Relaxed structures from a DFT study of Ga in place of Al at the 180° domain wall on (21-30) in wurtzite AlN

They can include metastable forms and reference structures, such as a clean host or a free molecule. Learned potentials proposed many of the starting structures, and made any amorphous part.

The defect with the wall at one place (Al161GaN162), relaxed in r2SCAN+rVV10:
324
Lattice="14.9181 0 0 0 8.2116 0 -0.0002 2.931 27.5021" pbc="T T T"
N 2.639 0.24 0.375
N 7.612 0.24 0.375
N 12.584 0.24 0.376
Al 4.554 0.252 0.381
Al 9.526 0.252 0.381
Al 14.499 0.252 0.383
N 0.152 1.984 0.716
Al 2.067 1.971 0.718
N 5.125 1.984 0.715
Al 7.04 1.971 0.718
N 10.097 1.984 0.716
Al 12.012 1.971 0.718
N 2.635 5.527 1.397
Al 4.556 5.529 1.405
N 7.608 5.527 1.397
Al 9.528 5.529 1.405
N 12.581 5.527 1.397
Al 14.501 5.529 1.406
N 0.166 7.279 1.713
Al 2.052 7.272 1.703
N 5.138 7.279 1.712
Al 7.025 7.272 1.703
N 10.111 7.279 1.712
Al 11.997 7.273 1.703
N 2.649 2.589 2.39
Al 4.54 2.588 2.386
N 7.622 2.589 2.39
Al 9.512 2.588 2.386
N 12.594 2.589 2.39
Al 14.485 2.588 2.386
N 0.163 4.341 2.729
Al 2.055 4.346 2.722
N 5.136 4.341 2.729
Al 7.028 4.346 2.722
N 10.109 4.341 2.729
Al 12 4.346 2.722
N 2.645 7.866 3.402
Al 4.541 7.868 3.407
N 7.617 7.866 3.402
Al 9.514 7.868 3.407
N 12.59 7.866 3.402
Al 14.487 7.868 3.407
N 0.159 1.415 3.744
Al 2.057 1.412 3.744
N 5.131 1.415 3.744
Al 7.029 1.412 3.744
N 10.104 1.415 3.744
Al 12.002 1.412 3.744
N 2.646 4.93 4.419
Al 4.542 4.93 4.423
N 7.618 4.93 4.419
Al 9.515 4.93 4.423
N 12.591 4.93 4.419
Al 14.488 4.93 4.423
N 0.159 6.69 4.756
Al 2.058 6.69 4.755
N 5.132 6.69 4.756
Al 7.031 6.69 4.755
N 10.104 6.69 4.756
Al 12.003 6.69 4.755
N 2.645 1.999 5.438
Al 4.544 1.998 5.439
N 7.618 1.999 5.438
Al 9.517 1.998 5.439
N 12.591 1.999 5.438
Al 14.49 1.998 5.439
N 0.159 3.759 5.775
Al 2.056 3.759 5.771
N 5.132 3.759 5.775
Al 7.029 3.759 5.771
N 10.104 3.759 5.775
Al 12.001 3.759 5.771
N 2.645 7.274 6.45
Al 4.543 7.277 6.449
N 7.618 7.274 6.45
Al 9.515 7.277 6.45
N 12.59 7.274 6.45
Al 14.488 7.277 6.449
N 0.158 0.823 6.792
Al 2.055 0.821 6.787
N 5.131 0.823 6.792
Al 7.028 0.821 6.787
N 10.104 0.823 6.792
Al 12 0.821 6.787
N 2.65 4.347 7.465
Al 4.541 4.343 7.472
N 7.622 4.347 7.465
Al 9.514 4.343 7.472
N 12.595 4.348 7.465
Al 14.487 4.343 7.471
N 0.163 6.1 7.803
Al 2.053 6.101 7.808
N 5.135 6.1 7.803
Al 7.026 6.101 7.808
N 10.108 6.1 7.803
Al 11.999 6.101 7.808
N 2.652 1.41 8.482
Al 4.539 1.416 8.491
N 7.624 1.41 8.482
Al 9.511 1.416 8.491
N 12.597 1.41 8.482
Al 14.484 1.416 8.49
N 0.149 3.162 8.796
Al 2.069 3.159 8.788
N 5.122 3.162 8.797
Al 7.042 3.159 8.789
N 10.094 3.162 8.796
Al 12.014 3.159 8.788
N 2.639 6.705 9.478
Al 4.554 6.718 9.476
N 7.611 6.705 9.478
Al 9.526 6.718 9.476
N 12.583 6.705 9.477
Al 14.499 6.718 9.474
N 0.153 8.448 9.818
Al 2.068 8.436 9.813
N 5.125 8.449 9.819
Al 7.04 8.437 9.813
N 10.098 8.449 9.819
Al 12.012 8.437 9.813
Al 0.253 3.77 10.573
N 2.167 3.758 10.569
Al 5.226 3.77 10.575
N 7.14 3.759 10.569
Al 10.198 3.771 10.574
N 12.113 3.759 10.568
Al 2.74 5.489 10.91
N 4.655 5.503 10.908
Al 7.712 5.489 10.911
N 9.627 5.503 10.908
Al 12.684 5.49 10.91
N 14.6 5.503 10.905
Al 0.251 9.048 11.598
N 2.171 9.045 11.591
Al 5.224 9.048 11.599
N 7.144 9.045 11.591
Al 10.196 9.048 11.599
N 12.117 9.045 11.591
Al 2.754 2.579 11.896
N 4.641 2.586 11.906
Al 7.727 2.579 11.897
N 9.614 2.586 11.905
Al 12.699 2.579 11.896
N 14.586 2.586 11.904
Al 0.267 6.106 12.574
N 2.158 6.108 12.582
Al 5.24 6.106 12.578
N 7.13 6.108 12.583
Al 10.212 6.106 12.578
N 12.102 6.108 12.582
Al 2.752 7.864 12.916
N 4.643 7.86 12.923
Al 7.724 7.864 12.916
N 9.616 7.86 12.923
Al 12.697 7.864 12.916
N 14.589 7.859 12.921
Al 0.265 3.175 13.599
N 2.162 3.173 13.595
Al 5.238 3.175 13.6
N 7.134 3.173 13.595
Al 10.211 3.175 13.6
N 12.107 3.173 13.595
Al 2.75 4.931 13.936
N 4.648 4.934 13.936
Al 7.723 4.931 13.936
N 9.62 4.933 13.935
Al 12.694 4.932 13.936
N 14.593 4.934 13.93
Al 0.264 8.447 14.614
N 2.162 8.447 14.614
Al 5.237 8.449 14.617
N 7.134 8.449 14.614
Al 10.21 8.449 14.617
N 12.107 8.448 14.613
Al 2.749 1.997 14.949
Al 7.722 1.998 14.949
N 9.62 1.997 14.95
Al 12.693 1.997 14.949
N 14.593 1.994 14.946
N 4.648 1.997 14.951
Al 0.265 5.521 15.62
N 2.163 5.518 15.63
Al 5.24 5.518 15.628
N 7.136 5.518 15.629
Al 10.206 5.518 15.628
N 12.102 5.52 15.627
Al 2.751 7.277 15.97
N 4.649 7.277 15.97
Al 7.723 7.278 15.968
N 9.619 7.278 15.969
Al 12.693 7.277 15.969
N 14.593 7.277 15.969
Al 0.265 2.58 16.639
N 2.163 2.585 16.645
Al 5.24 2.583 16.644
N 7.137 2.583 16.645
Al 10.206 2.583 16.645
N 12.102 2.582 16.643
N 14.576 4.331 16.941
Al 2.763 4.342 16.977
N 4.658 4.343 16.981
Al 7.722 4.344 16.984
N 9.62 4.344 16.984
Al 12.685 4.343 16.98
Al 0.264 7.872 17.66
N 2.163 7.864 17.663
Al 5.24 7.865 17.662
N 7.136 7.863 17.662
Al 10.206 7.864 17.662
N 12.102 7.865 17.661
Al 2.752 9.625 18.001
N 4.65 9.624 18.001
Al 7.723 9.623 18.001
N 9.619 9.623 18.001
Al 12.692 9.624 18
N 14.593 9.629 17.999
Ga 0.271 4.931 18.678
N 2.22 4.931 18.678
Al 5.237 4.93 18.678
N 7.135 4.93 18.678
Al 10.208 4.93 18.678
N 12.107 4.93 18.678
Al 2.763 6.698 19.019
N 4.657 6.694 19.019
Al 7.723 6.69 19.018
N 9.62 6.69 19.018
Al 12.685 6.694 19.019
N 14.576 6.734 19.026
Al 0.264 10.201 19.698
N 2.163 10.209 19.695
Al 5.24 10.207 19.696
N 7.136 10.208 19.695
Al 10.206 10.207 19.695
N 12.102 10.205 19.695
Al 2.763 3.752 20.039
N 4.657 3.755 20.036
Al 7.723 3.757 20.033
N 9.62 3.757 20.033
Al 12.685 3.754 20.036
N 14.576 3.729 20.067
Al 0.264 7.28 20.719
N 2.163 7.276 20.711
Al 5.24 7.277 20.713
N 7.137 7.276 20.712
Al 10.206 7.276 20.713
N 12.101 7.277 20.715
Al 2.751 9.036 21.052
N 4.649 9.036 21.051
Al 7.723 9.036 21.051
N 9.619 9.036 21.052
Al 12.693 9.035 21.051
N 14.592 9.035 21.057
Al 0.264 4.341 21.737
N 2.162 4.343 21.726
Al 5.24 4.343 21.729
N 7.136 4.343 21.727
Al 10.205 4.343 21.729
N 12.101 4.343 21.73
Al 2.751 6.102 22.065
N 4.649 6.102 22.066
Al 7.723 6.103 22.067
N 9.619 6.103 22.067
Al 12.693 6.102 22.066
N 14.593 6.101 22.067
Al 0.262 9.623 22.75
N 2.162 9.622 22.746
Al 5.235 9.622 22.747
N 7.134 9.622 22.746
Al 10.207 9.622 22.747
N 12.107 9.623 22.746
Al 2.752 3.171 23.08
N 4.648 3.172 23.082
Al 7.724 3.171 23.08
N 9.62 3.171 23.083
Al 12.695 3.171 23.081
N 14.592 3.171 23.089
Al 0.263 6.689 23.76
N 2.162 6.686 23.759
Al 5.236 6.689 23.759
N 7.134 6.687 23.76
Al 10.209 6.689 23.759
N 12.107 6.687 23.76
Al 2.751 8.445 24.096
N 4.648 8.447 24.101
Al 7.724 8.445 24.096
N 9.621 8.447 24.101
Al 12.697 8.445 24.096
N 14.594 8.447 24.102
Al 0.265 3.755 24.784
N 2.157 3.76 24.773
Al 5.238 3.755 24.78
N 7.13 3.76 24.773
Al 10.21 3.755 24.78
N 12.102 3.76 24.774
Al 2.753 5.513 25.118
N 4.644 5.512 25.113
Al 7.726 5.514 25.118
N 9.616 5.512 25.113
Al 12.698 5.513 25.118
N 14.589 5.512 25.114
Al 0.268 9.04 25.801
N 2.155 9.034 25.791
Al 5.241 9.04 25.799
N 7.127 9.034 25.791
Al 10.213 9.04 25.799
N 12.1 9.034 25.791
Al 2.738 10.783 26.097
N 4.658 10.786 26.105
Al 7.71 10.784 26.097
N 9.63 10.786 26.105
Al 12.683 10.784 26.098
N 14.603 10.786 26.108
Al 0.253 6.131 26.786
N 2.168 6.117 26.788
Al 5.226 6.13 26.785
N 7.141 6.117 26.788
Al 10.198 6.13 26.785
N 12.114 6.117 26.788
Al 2.739 7.849 27.122
Al 7.712 7.849 27.121
Al 12.684 7.849 27.122
N 4.654 7.861 27.127
N 9.626 7.861 27.127
N 14.599 7.861 27.128

The defect with the wall at one place (Al161GaN162), relaxed in r2SCAN+rVV10:
324
Lattice="14.9181 0 0 0 8.2116 0 -0.0002 2.931 27.5021" pbc="T T T"
N 2.643 0.24 0.374
N 7.616 0.24 0.374
N 12.588 0.239 0.374
Al 4.558 0.252 0.38
Al 9.53 0.252 0.38
Al 14.503 0.252 0.379
N 0.156 1.984 0.711
Al 2.071 1.971 0.716
N 5.129 1.984 0.714
Al 7.044 1.971 0.717
N 10.101 1.984 0.714
Al 12.016 1.97 0.716
N 2.639 5.526 1.396
Al 4.559 5.529 1.405
N 7.612 5.526 1.397
Al 9.532 5.529 1.405
N 12.584 5.526 1.397
Al 14.505 5.529 1.404
N 0.169 7.278 1.71
Al 2.056 7.272 1.702
N 5.142 7.279 1.711
Al 7.029 7.272 1.702
N 10.115 7.279 1.711
Al 12.002 7.272 1.702
N 2.653 2.589 2.387
Al 4.544 2.588 2.384
N 7.626 2.589 2.388
Al 9.516 2.588 2.384
N 12.598 2.589 2.388
Al 14.489 2.587 2.38
N 0.167 4.34 2.727
Al 2.059 4.346 2.722
N 5.14 4.341 2.729
Al 7.031 4.346 2.722
N 10.112 4.341 2.729
Al 12.004 4.345 2.722
N 2.648 7.866 3.401
Al 4.545 7.868 3.406
N 7.621 7.865 3.401
Al 9.518 7.868 3.406
N 12.594 7.865 3.401
Al 14.491 7.867 3.405
N 0.163 1.415 3.735
Al 2.061 1.413 3.742
N 5.136 1.414 3.741
Al 7.033 1.412 3.742
N 10.107 1.415 3.742
Al 12.005 1.412 3.742
N 2.649 4.929 4.419
Al 4.545 4.93 4.422
N 7.622 4.93 4.419
Al 9.518 4.93 4.422
N 12.594 4.929 4.42
Al 14.491 4.928 4.42
N 0.163 6.687 4.752
Al 2.063 6.69 4.755
N 5.136 6.69 4.755
Al 7.034 6.69 4.754
N 10.107 6.69 4.756
Al 12.007 6.69 4.755
N 2.654 2.001 5.433
Al 4.55 2 5.434
N 7.619 1.999 5.435
Al 9.515 1.999 5.434
N 12.593 1.998 5.436
Al 14.491 2.001 5.426
N 0.163 3.758 5.775
Al 2.062 3.758 5.775
N 5.137 3.759 5.775
Al 7.033 3.759 5.774
N 10.106 3.758 5.776
Al 12.004 3.758 5.776
N 2.654 7.274 6.449
Al 14.491 7.272 6.444
Al 4.55 7.276 6.451
N 7.619 7.276 6.45
Al 9.515 7.275 6.45
N 12.593 7.278 6.45
N 0.179 0.812 6.747
Al 2.071 0.824 6.785
N 5.135 0.825 6.79
Al 7.033 0.825 6.79
N 10.098 0.824 6.786
Al 11.993 0.823 6.782
N 2.653 4.346 7.466
Al 4.549 4.345 7.468
N 7.619 4.344 7.468
Al 9.515 4.346 7.468
N 12.593 4.345 7.469
Al 14.491 4.353 7.465
N 0.163 6.11 7.805
Al 2.063 6.105 7.806
N 5.137 6.104 7.807
Al 7.032 6.104 7.806
N 10.106 6.105 7.807
Al 12.004 6.106 7.806
N 2.648 1.411 8.484
Al 4.548 1.411 8.484
N 7.62 1.411 8.484
Al 9.518 1.411 8.484
N 12.536 1.411 8.484
Ga 14.485 1.411 8.484
N 0.179 3.215 8.832
Al 2.071 3.175 8.824
N 5.135 3.171 8.824
Al 7.033 3.171 8.823
N 10.098 3.175 8.825
Al 11.993 3.179 8.825
N 2.654 6.686 9.501
Al 4.55 6.689 9.501
N 7.619 6.689 9.501
Al 9.515 6.688 9.502
N 12.593 6.69 9.501
Al 14.492 6.682 9.504
Al 2.071 8.447 9.842
N 5.135 8.45 9.839
Al 7.033 8.45 9.839
N 10.098 8.447 9.842
Al 11.993 8.445 9.844
N 0.179 8.421 9.873
N 2.654 3.758 10.52
Al 4.55 3.758 10.519
N 7.619 3.757 10.518
Al 9.515 3.758 10.519
N 12.593 3.757 10.517
Al 14.491 3.761 10.525
N 0.164 5.516 10.863
Al 2.062 5.516 10.857
N 5.136 5.518 10.858
Al 7.032 5.517 10.857
N 10.107 5.517 10.857
Al 12.005 5.517 10.857
N 2.654 9.036 11.535
Al 4.55 9.036 11.534
N 7.619 9.036 11.533
Al 9.516 9.035 11.535
N 12.593 9.035 11.532
Al 14.491 9.034 11.543
N 0.163 2.582 11.873
Al 2.062 2.583 11.872
N 5.136 2.584 11.873
Al 7.033 2.584 11.873
N 10.106 2.583 11.871
Al 12.004 2.583 11.871
N 2.649 6.104 12.552
Al 4.548 6.103 12.553
N 7.622 6.103 12.552
Al 9.52 6.103 12.553
N 12.594 6.104 12.551
Al 14.494 6.104 12.555
N 0.163 7.864 12.895
Al 2.06 7.864 12.886
N 5.136 7.864 12.889
Al 7.032 7.863 12.886
N 10.107 7.864 12.888
Al 12.004 7.864 12.886
N 2.648 3.168 13.566
Al 4.546 3.17 13.565
N 7.622 3.168 13.566
Al 9.519 3.17 13.565
N 12.594 3.167 13.565
Al 14.492 3.17 13.566
N 0.162 4.928 13.908
Al 2.059 4.926 13.902
N 5.135 4.928 13.907
Al 7.031 4.926 13.901
N 10.107 4.928 13.906
Al 12.004 4.926 13.901
Al 4.545 8.448 14.586
Al 9.518 8.448 14.586
Al 14.49 8.448 14.589
N 2.654 8.453 14.58
N 7.626 8.453 14.579
N 12.598 8.453 14.579
N 0.166 1.993 14.92
Al 2.057 1.995 14.924
N 5.139 1.993 14.919
Al 7.03 1.995 14.923
N 10.112 1.993 14.919
Al 12.002 1.995 14.923
N 2.655 5.515 15.597
Al 4.542 5.522 15.605
N 7.628 5.515 15.596
Al 9.515 5.522 15.605
N 12.601 5.515 15.596
Al 14.488 5.521 15.606
N 0.152 7.267 15.913
Al 2.073 7.265 15.904
N 5.125 7.268 15.911
Al 7.045 7.265 15.903
N 10.098 7.268 15.911
Al 12.018 7.265 15.903
N 2.642 2.599 16.594
Al 4.557 2.612 16.591
N 7.615 2.598 16.593
Al 9.53 2.612 16.591
N 12.587 2.598 16.593
Al 14.503 2.612 16.592
N 0.156 4.342 16.934
Al 2.071 4.33 16.927
N 5.129 4.342 16.933
Al 7.044 4.33 16.927
N 10.102 4.342 16.933
Al 12.016 4.33 16.927
Al 0.257 7.876 17.69
N 2.171 7.864 17.684
Al 5.229 7.876 17.689
N 7.144 7.864 17.683
Al 10.202 7.876 17.689
N 12.116 7.864 17.683
Al 2.743 9.595 18.026
N 4.658 9.608 18.024
Al 7.716 9.595 18.026
N 9.631 9.608 18.023
Al 12.688 9.595 18.026
N 14.603 9.608 18.024
Al 0.255 4.942 18.714
N 2.175 4.939 18.705
Al 5.228 4.942 18.713
N 7.148 4.939 18.705
Al 10.2 4.941 18.713
N 12.12 4.939 18.705
Al 2.758 6.685 19.011
N 4.645 6.691 19.02
Al 7.731 6.685 19.011
N 9.617 6.691 19.02
Al 12.703 6.685 19.011
N 14.59 6.691 19.021
Al 0.27 10.212 19.694
N 2.161 10.213 19.698
Al 5.243 10.212 19.694
N 7.134 10.213 19.698
Al 10.216 10.212 19.694
N 12.107 10.213 19.698
Al 2.756 3.758 20.03
N 4.647 3.754 20.037
Al 7.728 3.758 20.03
N 9.62 3.754 20.037
Al 12.701 3.758 20.03
N 14.592 3.753 20.037
Al 0.269 7.28 20.715
N 2.166 7.278 20.71
Al 5.242 7.28 20.715
N 7.138 7.278 20.71
Al 10.214 7.28 20.715
N 12.111 7.278 20.71
Al 2.754 9.036 21.052
N 4.652 9.039 21.052
Al 7.726 9.036 21.052
N 9.624 9.039 21.052
Al 12.699 9.036 21.052
N 14.597 9.039 21.052
Al 0.268 4.342 21.731
N 2.165 4.342 21.727
Al 5.241 4.342 21.731
N 7.138 4.342 21.727
Al 10.213 4.342 21.73
N 12.11 4.342 21.727
Al 2.752 6.103 22.063
N 4.652 6.102 22.064
Al 7.725 6.103 22.063
N 9.624 6.102 22.064
Al 12.698 6.103 22.063
N 14.597 6.102 22.064
Al 0.266 9.622 22.747
N 2.165 9.623 22.746
Al 5.239 9.622 22.747
N 7.138 9.623 22.746
Al 10.211 9.622 22.747
N 12.11 9.623 22.746
Al 2.754 3.171 23.079
N 4.651 3.171 23.083
Al 7.727 3.171 23.079
N 9.624 3.171 23.083
Al 12.7 3.171 23.079
N 14.597 3.171 23.082
Al 0.267 6.689 23.757
N 2.165 6.686 23.758
Al 5.24 6.689 23.757
N 7.138 6.686 23.758
Al 10.213 6.689 23.757
N 12.11 6.686 23.758
Al 2.755 8.444 24.095
N 4.652 8.447 24.1
Al 7.728 8.445 24.095
N 9.625 8.447 24.1
Al 12.7 8.444 24.095
N 14.597 8.447 24.1
Al 0.269 3.755 24.779
N 2.161 3.76 24.773
Al 5.242 3.755 24.779
N 7.133 3.76 24.773
Al 10.214 3.755 24.779
N 12.106 3.76 24.773
Al 2.757 5.513 25.116
N 4.648 5.512 25.111
Al 7.729 5.513 25.116
N 9.62 5.512 25.111
Al 12.702 5.513 25.116
N 14.593 5.512 25.111
Al 0.272 9.04 25.798
N 2.158 9.034 25.79
Al 5.244 9.04 25.799
N 7.131 9.034 25.79
Al 10.217 9.04 25.799
N 12.104 9.033 25.79
Al 2.741 10.783 26.096
N 4.661 10.786 26.104
Al 7.714 10.783 26.096
N 9.634 10.786 26.105
Al 12.686 10.783 26.096
N 14.606 10.786 26.104
Al 0.257 6.13 26.782
N 2.172 6.117 26.785
Al 5.229 6.13 26.783
N 7.145 6.117 26.786
Al 10.202 6.13 26.783
N 12.117 6.117 26.786
Al 2.743 7.849 27.12
Al 7.715 7.849 27.121
Al 12.688 7.849 27.12
N 4.658 7.861 27.126
N 9.63 7.861 27.127
N 14.603 7.861 27.126

The defect with the wall at one place (Al161GaN162), relaxed in r2SCAN+rVV10:
324
Lattice="14.9181 0 0 0 8.2116 0 -0.0002 2.931 27.5021" pbc="T T T"
N 2.639 0.24 0.374
N 7.612 0.24 0.374
N 12.585 0.24 0.374
Al 4.554 0.252 0.38
Al 9.527 0.252 0.38
Al 14.5 0.252 0.38
N 0.152 1.984 0.715
Al 2.068 1.971 0.717
N 5.125 1.984 0.715
Al 7.04 1.971 0.717
N 10.098 1.984 0.715
Al 12.013 1.971 0.717
N 2.636 5.527 1.396
Al 4.556 5.529 1.404
N 7.608 5.527 1.396
Al 9.528 5.529 1.404
N 12.581 5.527 1.396
Al 14.501 5.529 1.404
N 0.166 7.279 1.711
Al 2.053 7.273 1.702
N 5.139 7.279 1.711
Al 7.025 7.273 1.702
N 10.111 7.279 1.711
Al 11.998 7.273 1.702
N 2.649 2.589 2.389
Al 4.54 2.588 2.385
N 7.622 2.589 2.389
Al 9.513 2.588 2.385
N 12.595 2.589 2.389
Al 14.486 2.588 2.385
N 0.164 4.341 2.727
Al 2.055 4.346 2.721
N 5.136 4.341 2.728
Al 7.028 4.346 2.721
N 10.109 4.341 2.728
Al 12.001 4.346 2.721
N 2.645 7.866 3.401
Al 4.542 7.868 3.406
N 7.618 7.866 3.4
Al 9.514 7.868 3.406
N 12.59 7.866 3.401
Al 14.487 7.868 3.406
N 0.159 1.415 3.742
Al 2.057 1.412 3.743
N 5.132 1.415 3.743
Al 7.03 1.412 3.743
N 10.104 1.415 3.743
Al 12.002 1.412 3.743
N 2.646 4.93 4.418
Al 4.543 4.93 4.421
N 7.619 4.93 4.418
Al 9.515 4.93 4.421
N 12.591 4.93 4.418
Al 14.488 4.93 4.421
N 0.159 6.69 4.755
Al 2.058 6.691 4.754
N 5.132 6.69 4.755
Al 7.031 6.691 4.754
N 10.105 6.69 4.755
Al 12.004 6.691 4.754
N 2.646 1.999 5.437
Al 4.545 1.998 5.438
N 7.618 1.999 5.436
Al 9.518 1.998 5.437
N 12.591 1.999 5.437
Al 14.49 1.998 5.437
N 0.16 3.759 5.772
Al 2.056 3.759 5.769
N 5.132 3.759 5.773
Al 7.029 3.759 5.769
N 10.105 3.759 5.773
Al 12.001 3.759 5.77
N 2.645 7.274 6.449
Al 4.543 7.277 6.449
N 7.618 7.274 6.449
Al 9.516 7.277 6.448
N 12.591 7.274 6.449
Al 14.489 7.277 6.448
N 0.159 0.823 6.791
Al 2.055 0.821 6.786
N 5.131 0.823 6.791
Al 7.028 0.821 6.785
N 10.104 0.823 6.791
Al 12.001 0.821 6.787
N 2.651 4.347 7.463
Al 4.542 4.343 7.47
N 7.622 4.348 7.463
Al 9.514 4.343 7.47
N 12.595 4.347 7.464
Al 14.487 4.343 7.468
N 0.163 6.099 7.802
Al 2.054 6.101 7.807
N 5.136 6.1 7.802
Al 7.026 6.101 7.806
N 10.108 6.1 7.802
Al 11.999 6.101 7.807
N 2.654 1.409 8.481
Al 4.541 1.416 8.49
N 7.624 1.41 8.48
Al 9.511 1.416 8.489
N 12.597 1.41 8.483
Al 14.484 1.416 8.49
N 0.152 3.163 8.79
Al 2.071 3.159 8.786
N 5.123 3.163 8.796
Al 7.044 3.16 8.787
N 10.092 3.162 8.795
Al 12.012 3.16 8.788
N 2.641 6.703 9.478
Al 4.556 6.717 9.475
N 7.61 6.704 9.476
Al 9.525 6.718 9.474
N 12.583 6.705 9.477
Al 14.498 6.717 9.473
N 0.156 8.445 9.813
Al 2.07 8.435 9.81
N 5.127 8.448 9.818
Al 7.042 8.436 9.812
N 10.095 8.449 9.817
Al 12.01 8.437 9.813
Al 0.253 3.774 10.565
N 2.168 3.758 10.568
Al 5.231 3.772 10.573
N 7.144 3.759 10.567
Al 10.194 3.772 10.573
N 12.106 3.762 10.567
Al 2.741 5.489 10.912
N 4.657 5.503 10.909
Al 7.712 5.49 10.911
N 9.625 5.504 10.908
Al 12.682 5.49 10.912
N 14.599 5.503 10.908
Al 0.252 9.044 11.592
N 2.172 9.045 11.589
Al 5.229 9.046 11.598
N 7.147 9.044 11.59
Al 10.192 9.047 11.599
N 12.109 9.043 11.591
Al 2.767 2.577 11.888
N 4.651 2.585 11.902
Al 7.727 2.58 11.897
N 9.613 2.587 11.906
Al 12.688 2.579 11.893
N 14.568 2.573 11.861
Al 0.267 6.115 12.575
N 2.159 6.109 12.584
Al 5.244 6.108 12.578
N 7.132 6.108 12.583
Al 10.209 6.107 12.579
N 12.098 6.11 12.582
Al 2.753 7.867 12.917
N 4.645 7.861 12.924
Al 7.725 7.864 12.918
N 9.614 7.86 12.925
Al 12.694 7.866 12.918
N 14.587 7.867 12.922
Ga 0.273 3.175 13.601
N 2.22 3.172 13.595
Al 5.238 3.175 13.602
N 7.136 3.172 13.596
Al 10.21 3.175 13.602
N 12.108 3.173 13.597
Al 2.763 4.939 13.94
N 4.657 4.937 13.938
Al 7.722 4.931 13.939
N 9.62 4.934 13.938
Al 12.685 4.935 13.94
N 14.576 4.978 13.946
Al 0.265 8.441 14.621
N 2.162 8.448 14.616
Al 5.241 8.447 14.619
N 7.136 8.447 14.616
Al 10.207 8.447 14.619
N 12.102 8.445 14.616
Al 2.761 1.993 14.957
N 4.657 1.995 14.955
Al 7.721 1.998 14.951
N 9.62 1.998 14.953
Al 12.684 1.995 14.955
N 14.576 1.97 14.986
Al 0.264 5.521 15.639
N 2.162 5.517 15.631
Al 5.24 5.518 15.633
N 7.136 5.517 15.633
Al 10.205 5.518 15.633
N 12.101 5.518 15.635
Al 2.75 7.277 15.971
N 4.648 7.276 15.972
Al 7.723 7.277 15.972
N 9.619 7.277 15.973
Al 12.693 7.277 15.972
N 14.591 7.276 15.978
N 2.162 2.583 16.646
Al 5.24 2.584 16.649
N 7.136 2.584 16.648
Al 10.205 2.584 16.649
Al 0.264 2.582 16.657
N 12.102 2.584 16.65
Al 2.751 4.343 16.985
N 4.649 4.343 16.986
Al 7.723 4.344 16.987
N 9.619 4.344 16.988
Al 12.693 4.343 16.986
N 14.593 4.342 16.987
Al 0.263 7.864 17.668
N 2.161 7.863 17.665
Al 5.236 7.863 17.665
N 7.133 7.863 17.665
Al 10.209 7.863 17.666
N 12.106 7.863 17.666
Al 2.75 9.622 18.003
N 4.648 9.623 18.003
Al 7.722 9.622 18.003
N 9.619 9.622 18.004
Al 12.694 9.623 18.004
N 14.592 9.622 18.01
Al 0.263 4.93 18.681
N 2.161 4.93 18.678
Al 5.236 4.93 18.68
N 7.133 4.93 18.68
Al 10.209 4.93 18.68
N 12.107 4.93 18.68
Al 2.749 6.689 19.019
N 4.647 6.69 19.019
Al 7.722 6.69 19.019
N 9.62 6.689 19.019
Al 12.695 6.69 19.019
N 14.593 6.689 19.021
Al 0.263 10.209 19.701
N 2.161 10.209 19.697
Al 5.236 10.209 19.697
N 7.134 10.209 19.696
Al 10.208 10.209 19.697
N 12.106 10.209 19.698
Al 2.75 3.757 20.034
N 4.647 3.757 20.034
Al 7.722 3.757 20.034
N 9.62 3.757 20.034
Al 12.695 3.757 20.034
N 14.593 3.757 20.035
Al 0.263 7.276 20.713
N 2.161 7.276 20.712
Al 5.236 7.276 20.712
N 7.134 7.276 20.712
Al 10.209 7.276 20.712
N 12.107 7.276 20.713
Al 2.75 9.036 21.051
N 4.648 9.036 21.051
Al 7.722 9.036 21.051
N 9.62 9.036 21.052
Al 12.695 9.036 21.052
N 14.593 9.035 21.054
Al 0.263 4.343 21.728
N 2.161 4.344 21.726
Al 5.236 4.343 21.727
N 7.134 4.344 21.726
Al 10.208 4.343 21.727
N 12.106 4.344 21.727
Al 2.75 6.103 22.066
N 4.647 6.102 22.066
Al 7.722 6.103 22.066
N 9.62 6.102 22.066
Al 12.695 6.103 22.066
N 14.593 6.102 22.067
Al 0.262 9.622 22.747
N 2.162 9.622 22.745
Al 5.235 9.622 22.746
N 7.134 9.622 22.745
Al 10.207 9.622 22.746
N 12.107 9.622 22.746
Al 2.751 3.171 23.078
N 4.647 3.171 23.081
Al 7.724 3.171 23.078
N 9.62 3.171 23.081
Al 12.696 3.171 23.079
N 14.593 3.171 23.082
Al 0.264 6.689 23.759
N 2.161 6.687 23.759
Al 5.236 6.689 23.758
N 7.134 6.687 23.759
Al 10.209 6.689 23.758
N 12.107 6.687 23.76
Al 2.752 8.445 24.095
N 4.648 8.447 24.1
Al 7.724 8.445 24.095
N 9.621 8.447 24.1
Al 12.697 8.445 24.095
N 14.594 8.447 24.101
Al 0.265 3.755 24.779
N 2.157 3.76 24.772
Al 5.238 3.755 24.778
N 7.13 3.76 24.772
Al 10.211 3.755 24.779
N 12.102 3.76 24.772
Al 2.753 5.514 25.117
N 4.644 5.512 25.112
Al 7.726 5.514 25.117
N 9.617 5.512 25.112
Al 12.699 5.513 25.117
N 14.589 5.512 25.113
Al 0.268 9.041 25.799
N 2.155 9.034 25.79
Al 5.241 9.041 25.798
N 7.127 9.034 25.79
Al 10.213 9.041 25.798
N 12.1 9.034 25.79
Al 2.738 10.784 26.096
N 4.658 10.787 26.104
Al 7.71 10.784 26.096
N 9.63 10.787 26.104
Al 12.683 10.784 26.096
N 14.603 10.787 26.105
Al 0.253 6.131 26.784
N 2.168 6.117 26.787
Al 5.226 6.131 26.784
N 7.141 6.117 26.786
Al 10.198 6.13 26.784
N 12.114 6.117 26.787
Al 2.739 7.849 27.12
Al 7.712 7.849 27.12
Al 12.684 7.849 27.12
N 4.654 7.861 27.126
N 9.627 7.861 27.126
N 14.599 7.861 27.126
